Relaxed crystal structures

Pb2OS (P21/m), relaxed in r2SCAN+rVV10:
{"group": "P2_1/m", "cell": {"a": 10.081, "b": 3.881, "c": 4.718, "beta": 96.9}, "sites": [["Pb", "2e", 0.0962, 0.75, 0.2743], ["Pb", "2e", 0.3281, 0.25, 0.8128], ["O", "2e", 0.106, 0.25, 0.0131], ["S", "2e", 0.3803, 0.75, 0.2044]]}

TlPb2S2Br (C2/m), relaxed in r2SCAN+rVV10:
{"group": "C2/m", "cell": {"a": 11.981, "b": 4.161, "c": 13.628, "beta": 89.7}, "sites": [["Pb", "4i", 0.3744, 0, 0.0858], ["S", "4i", 0.1489, 0, 0.0811], ["Pb", "4i", 0.6364, 0, 0.2244], ["S", "4i", 0.858, 0, 0.2303], ["Tl", "4i", 0.3997, 0, 0.3986], ["Br", "4i", 0.1389, 0, 0.4052]]}

TlPbSCl (P-1), relaxed in r2SCAN+rVV10:
{"group": "P-1", "cell": {"a": 6.063, "b": 6.097, "c": 6.563, "alpha": 76.02, "beta": 74.45, "gamma": 93.15}, "sites": [["Pb", "2i", 0.9348, 0.1554, 0.227], ["S", "2i", 0.0699, 0.2943, 0.8007], ["Tl", "2i", 0.6159, 0.3475, 0.6916], ["Cl", "2i", 0.4471, 0.1828, 0.2158]]}

PbO (Pnma), relaxed in r2SCAN+rVV10:
{"group": "Pnma", "cell": {"a": 12.053, "b": 3.495, "c": 3.566}, "sites": [["Pb", "4c", 0.1353, 0.25, 0.2415], ["O", "4c", 0.3175, 0.25, 1.1541]]}

PbO (P21/m), relaxed in r2SCAN+rVV10:
{"group": "P2_1/m", "cell": {"a": 8.794, "b": 4.591, "c": 5.969, "beta": 74.92}, "sites": [["Pb", "2e", 0.1682, 0.75, 0.8837], ["Pb", "2e", 0.1747, 0.25, 0.3496], ["Pb", "2e", 0.4862, 0.75, 0.2346], ["O", "2e", 0.098, 0.25, 0.0215], ["O", "2e", 0.2289, 0.75, 0.2271], ["O", "2e", 0.4314, 0.25, 0.1519]]}
